Relaxed crystal structures

MnCoAl (P4mm), relaxed in r2SCAN:
{"group": "P4mm", "cell": {"a": 2.91, "c": 8.67}, "sites": [["Mn", "1a", 0, 0, 0], ["Mn", "1b", 0.5, 0.5, 0.1753], ["Co", "1a", 0, 0, 0.334], ["Al", "1b", 0.5, 0.5, 0.4949], ["Co", "1a", 0, 0, 0.6598], ["Al", "1b", 0.5, 0.5, 0.8137]]}

MnRhGa (P3m1), relaxed in r2SCAN:
{"group": "P3m1", "cell": {"a": 4.281, "c": 5.293}, "sites": [["Mn", "1a", 0, 0, 0], ["Mn", "1b", "1/3", "2/3", 0.2241], ["Rh", "1c", "2/3", "1/3", 0.382], ["Ga", "1a", 0, 0, 0.4996], ["Rh", "1b", "1/3", "2/3", 0.7286], ["Ga", "1c", "2/3", "1/3", 0.8805]]}

MnRhGa (P3m1), relaxed in r2SCAN:
{"group": "P3m1", "cell": {"a": 4.265, "c": 7.905}, "sites": [["Mn", "1a", 0, 0, 0], ["Mn", "1b", "1/3", "2/3", 0.1072], ["Mn", "1c", "2/3", "1/3", 0.8772], ["Rh", "1c", "2/3", "1/3", 0.2165], ["Ga", "1a", 0, 0, 0.3302], ["Rh", "1b", "1/3", "2/3", 0.4455], ["Ga", "1c", "2/3", "1/3", 0.541], ["Rh", "1a", 0, 0, 0.6638], ["Ga", "1b", "1/3", "2/3", 0.7719]]}

MnIrPt (P4mm), relaxed in r2SCAN:
{"group": "P4mm", "cell": {"a": 3.862, "c": 11.513}, "sites": [["Mn", "1a", 0, 0, 0], ["Mn", "1b", 0.5, 0.5, -0.0023], ["Ir", "2c", 0.5, 0, 0.1579], ["Mn", "1a", 0, 0, 0.3195], ["Ir", "1b", 0.5, 0.5, 0.3223], ["Pt", "2c", 0.5, 0, 0.4921], ["Mn", "1a", 0, 0, 0.6633], ["Ir", "1b", 0.5, 0.5, 0.6624], ["Pt", "2c", 0.5, 0, 0.8339]]}

MnPdPt (Pm), relaxed in r2SCAN:
{"group": "Pm", "cell": {"a": 11.208, "b": 3.785, "c": 8.846, "beta": 108.47}, "sites": [["Mn", "1a", 0.5, 0, 0], ["Mn", "1a", 0.3301, 0, 0.3327], ["Mn", "1a", 0.5847, 0, 0.3382], ["Mn", "1a", 0.8362, 0, 0.3326], ["Mn", "1a", 0.1672, 0, 0.6684], ["Mn", "1a", 0.4162, 0, 0.6692], ["Mn", "1a", 0.6682, 0, 0.6736], ["Mn", "1a", 0.9192, 0, 0.6728], ["Pd", "1a", 0.0003, 0, 0.0012], ["Pd", "1a", 0.2504, 0, 0.0027], ["Pd", "1a", 0.7511, 0, 0.0025], ["Pd", "1a", 0.0842, 0, 0.3366], ["Pd", "1b", 0.1709, 0.5, 0.1723], ["Pd", "1b", 0.9153, 0.5, 0.1714], ["Pd", "1b", 0.8319, 0.5, 0.8297], ["Pd", "1b", 0.0839, 0.5, 0.8318], ["Pt", "1b", 0.4203, 0.5, 0.1728], ["Pt", "1b", 0.6655, 0.5, 0.1712], ["Pt", "1b", -0.0017, 0.5, 0.5057], ["Pt", "1b", 0.2533, 0.5, 0.5065], ["Pt", "1b", 0.5013, 0.5, 0.503], ["Pt", "1b", 0.7501, 0.5, 0.5022], ["Pt", "1b", 0.3359, 0.5, 0.8359], ["Pt", "1b", 0.5819, 0.5, 0.8337]]}

MnPdPt (Pmm2), relaxed in r2SCAN:
{"group": "Pmm2", "cell": {"a": 11.833, "b": 3.953, "c": 7.605}, "sites": [["Mn", "1a", 0, 0, 0], ["Mn", "2f", 0.1675, 0.5, 0.0004], ["Mn", "2e", 0.3329, 0, -0.0011], ["Mn", "1d", 0.5, 0.5, 0.0008], ["Mn", "2e", 0.3333, 0, 0.4983], ["Pd", "1b", 0, 0.5, 0.2387], ["Pt", "2e", 0.1673, 0, 0.238], ["Pt", "2f", 0.3346, 0.5, 0.2397], ["Pt", "1c", 0.5, 0, 0.2415], ["Pd", "1b", 0, 0.5, 0.762], ["Pd", "2e", 0.167, 0, 0.758], ["Pt", "2f", 0.3334, 0.5, 0.7582], ["Pt", "1c", 0.5, 0, 0.7604], ["Pd", "1a", 0, 0, 0.4979], ["Pd", "2f", 0.1677, 0.5, 0.5002], ["Pd", "1d", 0.5, 0.5, 0.501]]}

MnRhPt (Pmm2), relaxed in r2SCAN:
{"group": "Pmm2", "cell": {"a": 11.705, "b": 3.885, "c": 7.575}, "sites": [["Mn", "1a", 0, 0, -0.0028], ["Mn", "2f", 0.1638, 0.5, -0.0019], ["Mn", "2e", 0.3309, 0, -0.0007], ["Mn", "1d", 0.5, 0.5, 0], ["Mn", "2e", 0.3342, 0, 0.5016], ["Rh", "1b", 0, 0.5, 0.2455], ["Pt", "2e", 0.1637, 0, 0.2451], ["Pt", "2f", 0.3316, 0.5, 0.247], ["Pt", "1c", 0.5, 0, 0.2437], ["Rh", "1b", 0, 0.5, 0.7537], ["Rh", "2e", 0.1627, 0, 0.7509], ["Pt", "2f", 0.3302, 0.5, 0.7551], ["Pt", "1c", 0.5, 0, 0.7572], ["Rh", "1a", 0, 0, 0.5046], ["Rh", "2f", 0.1604, 0.5, 0.5032], ["Rh", "1d", 0.5, 0.5, 0.5015]]}

MnPdPt (Pmmm), relaxed in r2SCAN:
{"group": "Pmmm", "cell": {"a": 23.762, "b": 3.956, "c": 3.783}, "sites": [["Mn", "1a", 0, 0, 0], ["Mn", "2k", 0.084, 0.5, 0], ["Mn", "2i", 0.1689, 0, 0], ["Mn", "2k", 0.4145, 0.5, 0], ["Mn", "1b", 0.5, 0, 0], ["Pt", "1g", 0, 0.5, 0.5], ["Pt", "2j", 0.0826, 0, 0.5], ["Pt", "2l", 0.1644, 0.5, 0.5], ["Pt", "2j", 0.4188, 0, 0.5], ["Pt", "1h", 0.5, 0.5, 0.5], ["Pd", "2k", 0.2497, 0.5, 0], ["Pd", "2j", 0.2481, 0, 0.5], ["Pd", "2i", 0.3335, 0, 0], ["Pd", "2l", 0.3354, 0.5, 0.5]]}

MnPtCu (Pmmm), relaxed in r2SCAN:
{"group": "Pmmm", "cell": {"a": 22.658, "b": 3.905, "c": 3.706}, "sites": [["Mn", "1a", 0, 0, 0], ["Mn", "2k", 0.0896, 0.5, 0], ["Mn", "2i", 0.1776, 0, 0], ["Mn", "2k", 0.4114, 0.5, 0], ["Mn", "1b", 0.5, 0, 0], ["Pt", "1g", 0, 0.5, 0.5], ["Pt", "2j", 0.089, 0, 0.5], ["Pt", "2l", 0.1778, 0.5, 0.5], ["Pt", "2j", 0.4112, 0, 0.5], ["Pt", "1h", 0.5, 0.5, 0.5], ["Cu", "2k", 0.259, 0.5, 0], ["Cu", "2j", 0.2583, 0, 0.5], ["Cu", "2i", 0.33, 0, 0], ["Cu", "2l", 0.3306, 0.5, 0.5]]}

MnPtCu (Pmm2), relaxed in r2SCAN:
{"group": "Pmm2", "cell": {"a": 3.892, "b": 3.701, "c": 22.792}, "sites": [["Mn", "1a", 0, 0, 0], ["Mn", "1c", 0.5, 0, 0.0878], ["Mn", "1a", 0, 0, 0.1773], ["Mn", "1c", 0.5, 0, 0.2667], ["Mn", "1a", 0, 0, 0.354], ["Mn", "1a", 0, 0, 0.5181], ["Mn", "1c", 0.5, 0, 0.6061], ["Mn", "1a", 0, 0, 0.6946], ["Pt", "1d", 0.5, 0.5, 0.0004], ["Pt", "1b", 0, 0.5, 0.0893], ["Pt", "1d", 0.5, 0.5, 0.1778], ["Pt", "1b", 0, 0.5, 0.2661], ["Pt", "1d", 0.5, 0.5, 0.3547], ["Pt", "1d", 0.5, 0.5, 0.5169], ["Pt", "1b", 0, 0.5, 0.6054], ["Pt", "1d", 0.5, 0.5, 0.6942], ["Cu", "1c", 0.5, 0, 0.436], ["Cu", "1b", 0, 0.5, 0.4359], ["Cu", "1c", 0.5, 0, 0.7762], ["Cu", "1b", 0, 0.5, 0.7754], ["Cu", "1a", 0, 0, 0.8473], ["Cu", "1d", 0.5, 0.5, 0.8473], ["Cu", "1c", 0.5, 0, 0.9185], ["Cu", "1b", 0, 0.5, 0.9193]]}

MnPdPt (P4/mmm), relaxed in r2SCAN:
{"group": "P4/mmm", "cell": {"a": 3.93, "c": 11.504}, "sites": [["Mn", "1a", 0, 0, 0], ["Mn", "1c", 0.5, 0.5, 0], ["Mn", "2g", 0, 0, 0.3306], ["Pd", "2e", 0, 0.5, 0.5], ["Pd", "2h", 0.5, 0.5, 0.3328], ["Pt", "4i", 0, 0.5, 0.1603]]}

MnPdPt (I4/mmm), relaxed in r2SCAN:
{"group": "I4/mmm", "cell": {"a": 3.937, "c": 23.02}, "sites": [["Mn", "2a", 0, 0, 0], ["Mn", "2b", 0, 0, 0.5], ["Mn", "4e", 0, 0, 0.1647], ["Pd", "4e", 0, 0, 0.3334], ["Pd", "4d", 0, 0.5, 0.25], ["Pt", "8g", 0, 0.5, 0.0803]]}

MnPdPt (Pnma), relaxed in r2SCAN:
{"group": "Pnma", "cell": {"a": 5.498, "b": 3.951, "c": 8.204}, "sites": [["Mn", "4c", 0.6402, 0.25, 0.5917], ["Pd", "4c", 0.105, 0.25, 0.2398], ["Pt", "4c", 0.1366, 0.25, 0.5776]]}
